Relaxed point defects in Ca3Ta4O12F2 (R-3m)

Each is one defect in a periodic cell, named by the atoms that it adds and removes. Nearby atoms may have rearranged, and its site needn't be the most stable one. Unless it was free, the lattice is the bulk crystal's, which may come from another functional.

Ta in place of one F atom (Ca12F7O48Ta17, charge +6), loosely relaxed in r2SCAN:
84
Lattice="0 8.5698 5.9366 7.4216 -4.2849 5.9366 7.4216 4.2849 -5.9366" pbc="T T T"
O 7.363 4.201 -4.021
Ca 9.173 5.325 -2.938
Ca 7.277 2.108 -2.743
Ca 5.529 5.28 -2.73
O 9.557 2.86 -1.952
O 5.107 3.004 -1.885
O 7.241 6.885 -1.945
O 8.706 5.028 -0.52
O 7.314 2.651 -0.37
O 5.92 5.072 -0.375
Ta 9.157 3.162 -0.033
Ta 7.367 6.353 -0.047
Ta 5.425 3.22 0.058
Ta 5.592 9.586 0.056
Ta 7.604 12.32 0.136
O 1.812 1.057 0.228
O 4.917 1.32 0.441
O 3.528 3.553 0.431
O 11.09 3.63 0.356
O 8.729 7.738 0.407
O 6.031 7.828 0.431
O 9.801 1.309 0.462
O 7.501 10.38 0.511
O 13.319 3.616 1.812
O 3.494 -0.466 1.863
O 11.292 -0.408 1.869
O 1.312 3.337 1.888
O 8.844 3.465 1.873
O 7.384 5.95 1.877
O 9.862 9.692 1.904
O 5.172 9.937 1.939
O 5.895 3.437 1.958
F 7.402 0.087 2.419
F 3.708 6.391 2.426
F 11.185 6.506 2.494
Ca 5.488 1.131 2.839
Ca 11.081 4.297 2.788
Ca 9.18 7.401 2.794
Ca 7.338 -2.022 2.942
Ca 3.583 4.236 2.926
Ta 3.693 -2.084 2.954
Ta 11.09 -2.099 2.951
Ca 9.233 1.132 3.045
Ta 7.389 4.287 2.95
Ta 14.791 4.306 2.953
Ca 5.568 7.421 2.999
F 3.603 2.101 3.437
F 11.135 2.19 3.462
F 7.411 8.526 3.467
O 5.095 -1.018 3.914
O 9.607 -1.29 3.983
O 7.527 2.672 4.04
O 1.468 4.97 4.031
O 8.896 5.137 3.955
O 6.038 5.178 4.044
O 3.602 9.067 3.979
O 13.49 5.281 4.076
O 11.505 9.329 4.266
O 9.764 7.312 5.279
O 5.895 1.118 5.442
O 7.157 -1.683 5.477
O 8.616 0.686 5.532
O 3.772 4.767 5.459
O 11.199 5.131 5.513
O 2.01 7.227 5.519
O 4.89 7.198 5.477
O 13.085 7.697 5.69
Ta 5.511 -0.628 5.792
Ta 9.255 5.401 5.85
Ta 9.09 -1.167 5.907
Ta 2.007 5.16 5.909
Ta 10.982 8.517 5.908
Ta 3.65 8.565 5.888
Ta 7.512 2.242 5.953
Ta 5.634 5.39 5.96
O 8.911 3.548 6.315
O 7.457 5.996 6.308
O 6.153 3.589 6.476
O 9.681 5.683 7.776
O 7.516 1.743 7.877
O 5.223 5.691 7.876
Ca 9.371 3.32 8.699
Ca 5.639 3.251 8.816
F 7.557 4.304 9.914

Ta in place of one F atom (Ca12F7O48Ta17, charge -2, atomic moments summing to 1.5 μB), loosely relaxed in r2SCAN:
84
Lattice="0 8.5698 5.9366 7.4216 -4.2849 5.9366 7.4216 4.2849 -5.9366" pbc="T T T"
Ca 5.645 5.316 -2.965
Ca 9.282 5.139 -2.856
Ta 11.198 2.081 -2.602
O 7.485 6.745 -2.018
O 5.274 2.832 -1.906
O 9.463 2.931 -1.949
O 6.02 5.001 -0.479
O 8.809 4.979 -0.414
O 7.428 2.577 -0.256
Ta 11.455 0.329 -0.099
Ta 12.841 2.933 -0.127
Ta 7.467 6.275 -0.066
Ta 9.5 2.982 0.031
Ta 5.62 3.111 0.042
Ta 3.558 -0.014 0.097
Ta 9.31 9.522 0.123
O 6.135 7.813 0.161
O 1.839 1.185 0.338
Ta 7.482 12.444 0.32
O 3.639 3.605 0.351
O 13.47 0.959 0.492
O 4.896 1.327 0.506
O 8.773 7.709 0.506
O 7.411 10.327 0.504
O 11.141 3.813 0.613
O 9.794 1.226 0.763
O 11.491 -0.49 1.841
O 1.4 3.513 1.781
O 3.455 -0.563 1.904
O 13.419 3.328 1.868
O 7.241 5.946 1.863
O 5.12 9.702 1.878
O 5.861 3.488 1.984
O 8.839 3.452 1.972
O 9.669 9.781 2.002
F 11.163 6.398 2.344
F 3.68 6.432 2.437
F 7.358 0.168 2.474
Ca 3.524 4.24 2.667
Ca 7.449 -2.013 2.826
Ta 11.205 -2.081 2.894
Ta 14.819 4.216 2.933
Ca 11.278 4.27 2.882
Ta 7.417 4.331 2.966
Ca 9.338 7.507 2.957
Ca 9.223 1.219 3.066
Ca 7.46 10.627 3.085
Ca 5.468 7.48 3.219
Ca 5.596 1.281 3.264
F 11.201 2.128 3.511
F 3.578 2.197 3.478
F 7.404 8.468 3.562
O 9.743 -1.177 3.897
O 13.357 5.135 3.903
O 11.096 8.727 3.869
O 4.937 -0.761 3.978
O 8.814 5.299 3.969
O 3.614 9.082 4.033
O 7.374 2.695 4.075
O 1.401 4.894 4.117
O 6.014 5.19 4.129
O 7.361 -1.465 5.173
O 11.137 4.927 5.416
O 8.815 0.852 5.484
O 4.887 7.241 5.52
O 12.916 7.334 5.468
O 6.064 0.879 5.645
O 3.701 4.881 5.615
O 1.941 7.294 5.551
O 9.904 7.318 5.582
Ta 9.178 -1.052 5.794
Ta 12.945 5.3 5.881
Ta 9.269 5.578 5.883
Ta 7.399 2.151 6.012
Ta 5.572 5.403 6.054
O 8.786 3.632 6.349
O 7.405 6.065 6.37
O 6.046 3.579 6.515
O 9.683 5.669 7.838
O 7.566 1.722 7.936
O 5.223 5.751 7.979
Ca 9.308 3.427 8.653
Ca 5.574 3.212 8.908
F 7.448 4.387 9.448

Ta in place of one F atom (Ca12F7O48Ta17, charge -4, atomic moments summing to 1.5 μB), loosely relaxed in r2SCAN:
84
Lattice="0 8.5698 5.9366 7.4216 -4.2849 5.9366 7.4216 4.2849 -5.9366" pbc="T T T"
Ca 7.319 2.312 -2.96
Ta 3.735 2.166 -2.935
Ta 11.084 2.215 -2.946
Ca 9.172 5.511 -2.715
Ta 7.407 8.65 -2.636
O 5.146 3.038 -1.959
O 9.807 3.168 -1.867
O 7.563 6.969 -1.734
O 6.097 5.119 -0.848
O 7.46 2.634 -0.637
O 8.978 5.225 -0.36
Ta 5.7 9.648 -0.086
Ta 9.008 9.678 -0.067
Ta 3.868 0.045 -0.019
Ta 9.108 3.326 0.128
O 5.049 1.431 0.169
Ta 12.971 3.119 0.171
Ta 1.932 3.249 0.181
Ta 5.772 3.449 0.154
O 9.792 1.379 0.295
Ta 7.302 6.197 0.254
Ta 0.438 0.185 0.394
O 12.653 1.152 0.452
O 6.048 7.746 0.539
O 2.297 1.257 0.565
O 11.181 3.635 0.563
O 3.795 3.736 0.571
O 8.692 7.937 0.582
O 7.356 10.736 0.564
O 3.992 -0.472 1.89
O 11.014 -0.481 1.879
O 5.161 9.911 1.875
O 9.63 10.051 1.914
O 6.083 2.839 2.012
O 13.496 3.316 2.017
O 9 3.239 2.088
O 1.502 3.492 2.053
O 7.697 6.172 2.201
F 10.998 6.406 2.405
F 3.736 6.481 2.365
F 7.448 -0.053 2.492
Ta 7.306 4.244 2.669
Ca 12.995 1.027 2.873
Ca 12.894 7.436 2.904
Ca 5.59 7.547 2.917
Ca 9.281 7.725 2.897
Ca 3.701 4.33 2.982
Ca 10.99 4.251 3.065
Ca 9.242 1.058 3.182
Ca 5.594 0.956 3.267
F 7.383 8.722 3.507
F 11.156 2.078 3.588
F 3.745 2.158 3.589
O 5.867 4.947 3.934
O 13.059 5.075 3.865
O 1.673 5.31 3.887
O 3.68 8.978 3.937
O 11.099 9.034 3.947
O 5.235 -1.415 4.095
O 7.419 2.549 4.117
O 8.822 4.895 4.065
O 9.763 -1.312 4.151
O 5.081 7.191 5.382
O 9.705 7.199 5.43
O 12.49 7.206 5.378
O 3.582 4.934 5.538
O 6.129 0.631 5.583
O 8.801 0.736 5.589
O 11.135 4.828 5.57
O 2.066 7.51 5.582
O 7.542 -1.98 5.75
Ta 5.459 5.274 5.859
Ta 9.281 5.297 5.863
Ta 11.042 8.548 5.895
Ta 7.396 2.147 5.995
O 7.348 5.797 6.305
O 5.925 3.401 6.368
O 8.78 3.438 6.493
O 5.14 5.564 7.815
O 9.591 5.642 7.872
O 7.333 1.689 7.959
Ca 7.322 6.329 8.62
Ca 9.31 3.28 8.849
F 7.355 4.259 9.483

Ta in place of one F atom (Ca12F7O48Ta17, charge +3, atomic moments summing to 0.8 μB), loosely relaxed in r2SCAN:
84
Lattice="0 8.5698 5.9366 7.4216 -4.2849 5.9366 7.4216 4.2849 -5.9366" pbc="T T T"
Ca 7.459 2.135 -2.95
Ca 5.66 5.323 -2.979
Ta 3.694 2.129 -2.944
Ta 11.146 2.147 -2.931
Ta 7.426 8.573 -2.939
Ca 9.343 5.323 -2.73
O 5.243 2.894 -1.95
O 9.702 2.989 -1.875
O 7.578 6.889 -1.899
O 6.12 5.029 -0.515
O 7.473 2.612 -0.385
O 8.863 5.034 -0.336
Ta 3.709 -0.018 0.045
Ta 5.627 3.182 -0.025
Ta 13.024 3.182 0.026
Ta 7.452 6.369 0.009
Ta 5.493 9.513 0.023
Ta 9.308 3.137 0.071
Ta 9.151 9.637 0.078
Ta 0.364 0.467 0.191
O 12.988 1.086 0.35
O 4.971 1.369 0.448
O 3.766 3.758 0.426
O 6.042 7.691 0.431
O 9.927 1.321 0.471
O 11.224 3.605 0.494
O 8.775 7.82 0.472
O 7.317 10.174 0.545
O 2.098 1.331 0.563
O 11.242 -0.489 1.922
O 13.484 3.347 1.939
O 6.025 3.422 1.887
O 1.524 3.638 1.934
O 7.431 5.947 1.939
O 5.028 9.727 1.939
O 3.724 -0.442 1.975
O 8.892 3.388 1.987
O 9.68 9.919 1.96
F 7.437 0.048 2.433
F 11.099 6.38 2.461
F 3.636 6.491 2.486
Ca 9.366 1.027 2.925
Ca 5.579 7.458 2.903
Ca 5.584 1.118 2.973
Ca 11.128 4.242 3.044
Ca 3.655 4.348 3.03
Ta 7.415 4.27 2.985
Ca 9.258 7.47 3.007
Ca 12.925 7.471 2.964
F 11.214 2.085 3.49
F 3.748 2.198 3.543
F 7.404 8.567 3.491
O 5.22 -1.356 4.039
O 9.748 -1.192 4.047
O 13.333 4.983 4.043
O 5.913 5.113 3.993
O 8.836 5.133 4.043
O 11.186 9.034 4.028
O 7.333 2.641 4.076
O 1.359 5.27 4.079
O 3.514 9.089 4.103
O 12.561 7.132 5.445
O 6.131 0.69 5.545
O 8.807 0.885 5.516
O 11.059 4.782 5.54
O 3.602 4.997 5.496
O 4.97 7.248 5.469
O 9.821 7.218 5.531
O 7.545 -1.779 5.561
O 1.918 7.535 5.754
Ta 5.498 5.344 5.907
Ta 11.239 8.483 5.929
Ta 9.361 -0.852 5.951
Ta 7.35 2.206 5.991
Ta 9.23 5.381 5.96
O 7.345 5.903 6.323
O 5.92 3.485 6.362
O 8.705 3.527 6.47
O 5.146 5.616 7.84
O 7.312 1.718 7.915
O 9.579 5.67 7.898
Ca 7.344 6.465 8.745
Ca 9.192 3.253 8.884
F 7.297 4.372 9.736

Ta in place of one F atom (Ca12F7O48Ta17, charge +1, atomic moments summing to 0.8 μB), loosely relaxed in r2SCAN:
84
Lattice="0 8.5698 5.9366 7.4216 -4.2849 5.9366 7.4216 4.2849 -5.9366" pbc="T T T"
Ca 5.699 5.37 -2.96
Ta 7.425 8.586 -2.932
Ca 9.36 5.344 -2.724
O 5.231 2.875 -1.94
O 9.718 2.967 -1.912
O 7.529 6.872 -1.918
O 6.149 4.988 -0.489
O 7.479 2.577 -0.403
O 8.877 5.038 -0.368
Ta 5.638 3.13 -0.02
Ta 9.328 3.134 0.006
Ta 7.495 6.398 0.014
Ta 5.508 9.514 0.043
Ta 9.259 9.723 0.101
Ta 0.333 0.488 0.226
O 13.006 1.1 0.364
O 4.99 1.302 0.443
O 3.772 3.731 0.437
O 6.032 7.672 0.424
O 8.781 7.837 0.432
O 9.939 1.32 0.483
O 11.222 3.61 0.475
O 2.065 1.303 0.561
O 7.332 10.148 0.557
O 11.219 -0.549 1.889
O 5.995 3.409 1.91
O 8.868 3.409 1.94
O 13.519 3.378 1.885
O 7.455 5.953 1.937
O 1.553 3.623 1.979
O 5.027 9.693 1.968
O 3.701 -0.226 2.127
O 9.564 9.785 2.079
F 7.435 0.027 2.43
F 11.105 6.392 2.473
F 3.639 6.468 2.465
Ca 9.388 1.004 2.841
Ca 3.78 4.304 2.941
Ca 5.612 7.413 2.863
Ca 5.585 1.102 3.046
Ta 7.388 4.277 3.012
Ca 9.267 7.515 3.007
Ca 12.937 7.497 2.991
Ta 3.68 10.66 3.031
Ca 7.455 10.675 3.003
Ca 11.055 4.272 3.131
F 11.209 2.087 3.478
F 7.388 8.542 3.519
F 3.761 2.218 3.616
O 5.22 -1.356 3.989
O 5.94 5.117 4.022
O 8.857 5.107 4.046
O 11.212 9.074 4.018
O 9.747 -1.158 4.055
O 7.38 2.619 4.064
O 13.303 4.948 4.055
O 1.282 5.319 4.124
O 3.433 9.088 4.167
O 5.108 7.334 5.201
O 3.599 4.862 5.324
O 12.593 7.144 5.446
O 7.537 -1.76 5.54
O 6.095 0.721 5.509
O 9.8 7.237 5.494
O 8.767 0.876 5.594
O 11.049 4.829 5.578
O 1.873 7.509 5.777
Ta 5.584 -1.089 5.898
Ta 11.236 8.494 5.869
Ta 9.353 -0.844 5.968
Ta 7.272 2.276 5.998
Ta 9.165 5.419 5.974
Ta 5.338 5.521 5.984
Ta 3.737 8.402 6.061
O 5.901 3.547 6.316
O 7.316 5.948 6.319
O 8.684 3.547 6.475
O 7.279 1.733 7.921
O 9.554 5.667 7.913
O 5.314 5.455 7.977
Ta 3.744 6.462 8.697
Ca 9.201 3.243 8.849
Ca 7.368 6.441 8.809
F 7.361 4.344 9.752

Ta in place of one F atom (Ca12F7O48Ta17, charge +5, atomic moments summing to 0.7 μB), loosely relaxed in r2SCAN:
84
Lattice="0 8.5698 5.9366 7.4216 -4.2849 5.9366 7.4216 4.2849 -5.9366" pbc="T T T"
O 7.336 4.205 -3.973
Ta 11.085 2.181 -2.996
Ca 9.187 5.337 -2.949
Ca 7.323 2.111 -2.747
Ca 5.537 5.308 -2.745
O 7.295 6.869 -1.952
O 9.571 2.869 -1.936
O 5.145 2.98 -1.891
O 8.737 5.027 -0.508
O 5.955 5.067 -0.388
O 7.355 2.643 -0.349
Ta 9.23 3.147 0
Ta 5.483 3.214 0.045
Ta 7.41 6.344 -0.048
Ta 5.561 9.563 0.036
Ta 7.579 12.382 0.172
O 1.841 1.125 0.275
O 4.916 1.333 0.449
O 9.948 1.348 0.437
O 3.581 3.606 0.434
O 11.091 3.744 0.395
O 6.038 7.806 0.43
O 8.73 7.766 0.39
O 7.443 10.37 0.421
O 13.33 3.488 1.822
O 3.508 -0.465 1.871
O 11.29 -0.407 1.883
O 1.346 3.377 1.887
O 8.845 3.44 1.899
O 7.413 5.953 1.879
O 9.764 9.755 1.886
O 5.161 9.894 1.935
O 5.909 3.438 1.96
F 7.399 0.065 2.44
F 3.696 6.409 2.422
F 11.166 6.485 2.464
Ca 9.206 7.442 2.816
Ca 7.378 -2.062 2.947
Ta 11.113 -2.093 2.945
Ca 5.498 1.124 2.867
Ca 3.599 4.251 2.901
Ca 11.104 4.302 2.881
Ta 14.779 4.282 2.94
Ca 9.253 1.115 3.033
Ta 7.393 4.294 2.952
Ca 5.562 7.448 2.957
F 3.616 2.119 3.451
F 11.13 2.182 3.509
F 7.41 8.524 3.495
O 9.654 -1.254 3.986
O 5.048 -1.11 3.976
O 7.489 2.67 4.043
O 1.435 5.019 4.001
O 8.878 5.144 3.983
O 6.014 5.185 4.027
O 13.416 5.19 4.037
O 3.597 9.083 3.987
O 11.39 9.169 4.115
O 7.24 -1.545 5.416
O 5.918 1.076 5.438
O 9.77 7.29 5.355
O 8.691 0.76 5.536
O 3.732 4.829 5.458
O 11.161 5.039 5.496
O 4.898 7.225 5.468
O 2.007 7.279 5.477
O 12.94 7.551 5.667
Ta 5.526 -0.664 5.817
Ta 9.149 -1.108 5.906
Ta 1.946 5.22 5.887
Ta 5.603 5.401 5.942
Ta 9.236 5.394 5.884
Ta 11.084 8.456 5.88
Ta 3.639 8.58 5.893
Ta 7.501 2.249 5.957
O 7.436 5.99 6.317
O 8.882 3.547 6.374
O 6.116 3.592 6.441
O 9.662 5.69 7.804
O 7.439 1.715 7.865
O 5.201 5.7 7.857
Ca 5.596 3.276 8.817
Ca 9.339 3.292 8.775
F 7.507 4.274 9.827

Ta in place of one F atom (Ca12F7O48Ta17, charge -1, atomic moments summing to 2.3 μB), loosely relaxed in r2SCAN:
84
Lattice="0 8.5698 5.9366 7.4216 -4.2849 5.9366 7.4216 4.2849 -5.9366" pbc="T T T"
Ca 9.252 5.215 -2.965
Ca 5.656 5.257 -2.969
Ca 7.481 2.128 -2.896
Ta 11.193 2.086 -2.699
O 7.426 6.84 -1.963
O 5.212 2.91 -1.902
O 9.566 2.937 -1.92
O 8.802 5.047 -0.43
O 6.011 5.056 -0.43
O 7.412 2.656 -0.303
Ta 11.329 0.234 -0.078
Ta 12.884 3.02 -0.095
Ta 5.567 3.17 0.036
Ta 7.432 6.353 -0.038
Ta 3.601 -0.009 0.097
Ta 9.346 3.138 0.06
Ta 9.3 9.588 0.09
O 6.103 7.82 0.326
Ta 7.435 12.499 0.333
O 2.015 1.23 0.448
O 3.668 3.657 0.436
O 13.156 1.058 0.451
O 4.955 1.338 0.508
O 8.761 7.778 0.48
O 7.417 10.333 0.507
O 9.795 1.325 0.61
O 11.147 3.749 0.556
O 11.317 -0.472 1.866
O 13.422 3.396 1.856
O 1.444 3.506 1.886
O 7.34 5.953 1.893
O 5.121 9.771 1.921
O 3.59 -0.535 1.959
O 5.917 3.484 1.964
O 8.858 3.477 1.964
O 9.726 9.823 1.981
F 11.135 6.368 2.336
F 7.455 0.116 2.38
F 3.685 6.442 2.441
Ta 11.151 -2.098 2.941
Ca 7.385 -2.032 2.89
Ca 3.586 4.272 2.91
Ca 11.218 4.254 2.918
Ta 14.811 4.26 2.946
Ca 9.309 1.114 3.009
Ta 7.39 4.328 2.991
Ca 9.327 7.497 2.956
Ca 5.589 1.137 3.05
Ca 5.499 7.53 3.12
F 3.648 2.135 3.5
F 11.22 2.115 3.497
F 7.428 8.522 3.532
O 5.305 -1.085 3.847
O 11.199 8.758 3.863
O 9.737 -1.203 3.978
O 7.379 2.636 4.02
O 13.347 5.12 3.969
O 8.828 5.238 4
O 1.395 5.033 4.082
O 5.983 5.17 4.069
O 3.632 9.082 4.051
O 7.436 -1.603 5.351
O 8.797 0.824 5.503
O 3.682 4.89 5.502
O 11.132 4.912 5.468
O 4.937 7.232 5.5
O 12.886 7.331 5.541
O 6.055 0.774 5.55
O 1.993 7.331 5.568
O 9.878 7.291 5.55
Ta 9.213 -1.038 5.894
Ta 7.358 2.129 5.94
Ta 12.935 5.322 5.93
Ta 9.249 5.517 5.912
Ta 5.545 5.391 6.011
O 8.752 3.579 6.345
O 6.002 3.522 6.401
O 7.389 5.999 6.362
O 7.448 1.713 7.888
O 5.188 5.633 7.916
O 9.651 5.643 7.864
Ca 9.265 3.348 8.704
Ca 5.574 3.154 8.842
F 7.401 4.35 9.502

Ta in place of one F atom (Ca12F7O48Ta17, charge -3, atomic moments summing to 0.7 μB), loosely relaxed in r2SCAN:
84
Lattice="0 8.5698 5.9366 7.4216 -4.2849 5.9366 7.4216 4.2849 -5.9366" pbc="T T T"
Ca 5.65 5.326 -2.985
Ca 9.253 5.141 -2.891
Ca 7.439 2.067 -2.837
Ta 11.184 2.082 -2.6
O 9.458 2.95 -1.978
O 7.456 6.742 -2.017
O 5.263 2.848 -1.907
O 5.994 5.009 -0.456
O 8.784 4.986 -0.43
O 7.423 2.588 -0.278
Ta 11.51 0.473 -0.083
Ta 12.767 2.846 -0.104
Ta 7.456 6.277 -0.059
Ta 9.509 2.971 0.004
Ta 5.612 3.115 0.04
Ta 3.58 -0.015 0.086
Ta 9.313 9.482 0.125
O 6.13 7.824 0.166
O 1.887 1.173 0.351
O 3.636 3.58 0.376
Ta 7.522 12.405 0.356
O 13.604 0.933 0.548
O 4.923 1.311 0.478
O 8.776 7.686 0.527
O 7.437 10.292 0.502
O 11.121 3.873 0.569
O 9.756 1.219 0.762
O 11.484 -0.454 1.849
O 1.388 3.486 1.794
O 3.472 -0.557 1.895
O 13.382 3.336 1.878
O 7.218 5.939 1.868
O 5.126 9.724 1.887
O 5.868 3.459 1.987
O 8.853 3.451 1.951
O 9.683 9.765 2.005
F 3.671 6.422 2.439
F 11.161 6.409 2.352
F 7.368 0.184 2.468
Ca 3.514 4.227 2.686
Ca 7.369 -1.992 2.85
Ta 11.2 -2.046 2.88
Ta 14.792 4.208 2.927
Ca 11.233 4.275 2.856
Ta 7.43 4.311 2.954
Ca 9.362 7.527 3.045
Ca 13.003 7.496 2.988
Ca 9.243 1.21 3.063
Ca 5.487 7.458 3.187
Ca 5.604 1.264 3.315
F 11.204 2.144 3.544
F 3.572 2.175 3.475
F 7.392 8.476 3.553
O 9.748 -1.169 3.91
O 13.34 5.135 3.903
O 11.166 8.736 3.877
O 5.016 -0.828 3.951
O 8.828 5.261 3.955
O 3.603 9.085 4.019
O 7.43 2.694 4.069
O 1.383 4.861 4.13
O 6.023 5.162 4.128
O 7.366 -1.476 5.192
O 11.13 4.966 5.428
O 8.826 0.846 5.503
O 4.888 7.221 5.488
O 1.971 7.262 5.547
O 9.761 7.331 5.48
O 12.953 7.325 5.486
O 6.046 0.987 5.604
O 3.7 4.855 5.59
Ta 9.142 -1.066 5.795
Ta 12.939 5.32 5.885
Ta 9.244 5.608 5.871
Ta 7.416 2.16 6.018
Ta 5.564 5.385 6.054
O 8.792 3.638 6.369
O 7.381 6.059 6.38
O 6.062 3.584 6.538
O 9.687 5.713 7.819
O 7.573 1.704 7.943
O 5.212 5.745 7.964
Ca 9.325 3.465 8.651
F 7.456 4.398 9.421

Ta in place of one F atom (Ca12F7O48Ta17, charge -5, atomic moments summing to 0.7 μB), loosely relaxed in r2SCAN:
84
Lattice="0 8.5698 5.9366 7.4216 -4.2849 5.9366 7.4216 4.2849 -5.9366" pbc="T T T"
Ta 11.062 2.222 -2.968
Ca 7.274 2.257 -3.024
Ta 3.756 2.197 -2.947
Ca 9.229 5.527 -2.62
Ta 7.397 8.662 -2.609
O 5.184 3.09 -2.004
O 9.824 3.213 -1.887
O 7.572 6.942 -1.761
O 6.129 5.129 -0.822
O 7.482 2.63 -0.715
O 8.994 5.192 -0.335
Ta 5.844 9.699 -0.056
Ta 8.773 9.751 0.005
O 5.092 1.432 0.117
Ta 9.104 3.298 0.133
O 9.794 1.387 0.245
Ta 12.941 3.093 0.187
Ta 2.028 3.292 0.221
Ta 5.851 3.446 0.159
Ta 7.334 6.26 0.279
O 7.288 11.219 0.304
Ta 0.533 0.275 0.35
O 12.653 1.134 0.454
O 2.365 1.291 0.546
O 8.695 7.859 0.54
O 11.185 3.634 0.566
O 3.85 3.758 0.616
O 6.039 7.688 0.56
O 10.994 -0.488 1.842
O 4.015 -0.475 1.856
O 5.221 9.978 1.861
O 9.505 10.111 1.909
O 6.157 2.754 1.988
O 13.508 3.3 2.014
O 9.03 3.214 2.103
O 1.541 3.513 2.089
O 7.698 6.141 2.232
F 10.977 6.38 2.43
F 3.722 6.472 2.398
F 7.468 -0.082 2.51
Ta 7.317 4.195 2.672
Ca 9.251 7.751 2.8
Ca 13.019 1.092 2.915
Ca 12.859 7.439 2.912
Ca 5.587 7.575 2.87
Ca 3.64 4.353 3.086
Ca 9.235 1.049 3.228
Ca 10.953 4.256 3.179
Ca 5.627 0.933 3.292
F 7.373 8.701 3.548
F 11.158 2.061 3.607
F 3.794 2.156 3.595
O 5.842 4.873 3.917
O 13.043 4.982 3.932
O 3.726 8.986 3.891
O 11.033 9.037 3.893
O 1.616 5.337 3.963
O 5.218 -1.443 4.089
O 7.422 2.507 4.132
O 8.819 4.845 4.089
O 9.829 -1.276 4.19
O 5.088 7.163 5.343
O 12.391 7.206 5.275
O 9.639 7.199 5.45
O 3.577 4.865 5.543
O 6.163 0.581 5.582
O 8.831 0.743 5.619
O 11.097 4.787 5.629
O 2.09 7.589 5.553
O 7.587 -2.041 5.813
Ta 5.402 5.224 5.824
Ta 11.029 8.499 5.846
Ta 9.288 5.28 5.882
Ta 3.921 8.605 5.876
Ta 7.385 2.143 6.021
O 7.32 5.748 6.303
O 5.904 3.354 6.38
O 8.755 3.411 6.551
O 5.093 5.552 7.794
O 9.566 5.665 7.905
O 7.282 1.651 7.979
Ca 7.269 6.297 8.515
Ca 9.322 3.316 8.885
F 7.331 4.258 9.422

Ta in place of one O atom (Ca12F8O47Ta17, charge +1), loosely relaxed in r2SCAN:
84
Lattice="0 8.5698 5.9366 7.4216 -4.2849 5.9366 7.4216 4.2849 -5.9366" pbc="T T T"
F 7.415 4.306 -3.549
Ca 9.263 5.337 -2.955
Ta 7.44 8.527 -2.953
Ta 3.751 2.124 -2.925
Ta 11.11 2.183 -2.95
Ca 5.563 5.26 -2.78
O 5.216 2.998 -1.973
O 9.675 3.001 -1.889
O 7.423 6.854 -1.916
O 7.521 2.275 -0.403
O 6.134 4.931 -0.41
O 8.792 5.019 -0.392
Ta 11.144 0.001 0.012
Ta 5.541 2.851 0.038
Ta 7.323 6.319 0.001
Ta 9.303 9.513 0.036
Ta 6.571 0.517 0.055
Ta 9.34 3.225 0.051
O 12.536 1.352 0.33
O 2.338 1.365 0.352
O 6.019 7.752 0.398
O 7.44 10.148 0.415
O 9.777 1.309 0.547
O 3.702 3.609 0.458
O 11.142 3.696 0.492
O 8.817 7.716 0.463
O 3.551 -0.492 1.858
O 11.222 -0.505 1.895
O 1.425 3.435 1.864
O 8.799 3.424 1.938
O 13.417 3.424 1.92
O 5.187 9.843 1.917
O 5.923 3.423 1.957
O 7.37 6.02 1.975
O 9.62 9.854 1.983
F 7.246 0.158 2.05
F 3.666 6.395 2.353
F 11.111 6.463 2.471
Ca 3.694 4.249 2.787
Ca 5.498 7.508 2.756
Ca 7.424 10.723 2.767
Ca 9.295 1.123 2.942
Ta 7.34 4.291 2.969
Ca 11.168 4.306 2.972
Ca 9.223 7.48 2.991
Ca 1.837 7.427 3.06
Ca 12.946 7.563 3.055
Ca 5.563 1.196 3.322
F 11.134 2.149 3.497
F 3.635 2.182 3.576
F 7.193 8.678 3.844
O 9.662 -1.212 3.928
O 3.59 8.946 3.893
O 5.094 -1.134 4.007
O 1.501 5.014 4.031
O 8.837 5.123 4.002
O 13.401 5.112 3.988
O 5.937 5.167 4.048
O 11.17 9.071 4
O 7.373 2.631 4.068
O 7.437 -1.567 5.404
O 2.404 7.137 5.423
O 9.727 7.279 5.406
O 8.842 0.86 5.479
O 11.143 4.857 5.465
O 12.522 7.214 5.475
O 6.072 0.835 5.605
O 3.775 4.896 5.634
O 5.34 7.469 5.568
Ta 5.625 -1.092 5.936
Ta 9.303 -0.984 5.872
Ta 9.318 5.398 5.905
Ta 13.008 5.366 5.908
Ta 3.59 8.584 5.9
Ta 7.471 2.185 6.013
Ta 5.627 5.367 5.989
O 8.81 3.547 6.401
O 6.089 3.562 6.446
O 7.456 5.972 6.398
O 9.71 5.722 7.796
O 7.496 1.678 7.909
O 5.208 5.723 7.891
Ca 7.508 6.44 8.837
F 7.432 4.333 9.413
